Relaxed crystal structures

Hg2WO4 (C2/c), relaxed in r2SCAN:
{"group": "C2/c", "cell": {"a": 8.765, "b": 12.634, "c": 5.486, "beta": 104.96}, "sites": [["Hg", "8f", 0.3638, 0.1322, 0.597], ["W", "4e", 0, 0.0648, 0.25], ["O", "8f", 0.112, 0.0434, 0.6147], ["O", "8f", 0.1602, 0.1611, 0.2834]]}

Tl2TeO4 (C2/c), relaxed in r2SCAN:
{"group": "C2/c", "cell": {"a": 10.751, "b": 8.899, "c": 5.182, "beta": 95.38}, "sites": [["Tl", "8f", 0.1607, 0.3623, 0.7323], ["Te", "4e", 0, 0.0983, 0.25], ["O", "8f", 0.0955, 0.0687, 0.5917], ["O", "8f", 0.1189, 0.2372, 0.1628]]}

Ba2TiO4 (C2/m), relaxed in r2SCAN:
{"group": "C2/m", "cell": {"a": 12.456, "b": 5.948, "c": 7.533, "beta": 117.42}, "sites": [["Ba", "4i", 0.5256, 0, 0.2493], ["Ba", "4i", 0.1602, 0, 0.7626], ["Ti", "4i", 0.1779, 0, 0.2263], ["O", "4i", 0.3442, 0, 0.3619], ["O", "4i", 0.0938, 0, 0.3714], ["O", "8j", 0.1403, 0.2486, 0.0702]]}

Na2SeO4 (Fddd), relaxed in r2SCAN:
{"group": "Fddd", "origin": 2, "cell": {"a": 6.089, "b": 12.553, "c": 10.087}, "sites": [["Na", "16g", 0.125, 0.125, 0.4404], ["Se", "8a", 0.125, 0.125, 0.125], ["O", "32h", -0.03, 0.0523, 0.2238]]}

Ba2TiO4 (C2/m), relaxed in PBEsol:
{"group": "C2/m", "cell": {"a": 12.345, "b": 5.892, "c": 7.459, "beta": 117.39}, "sites": [["Ba", "4i", 0.5253, 0, 0.2489], ["Ba", "4i", 0.1604, 0, 0.7627], ["Ti", "4i", 0.1779, 0, 0.2266], ["O", "4i", 0.3452, 0, 0.3629], ["O", "4i", 0.0926, 0, 0.3721], ["O", "8j", 0.14, 0.2501, 0.0689]]}
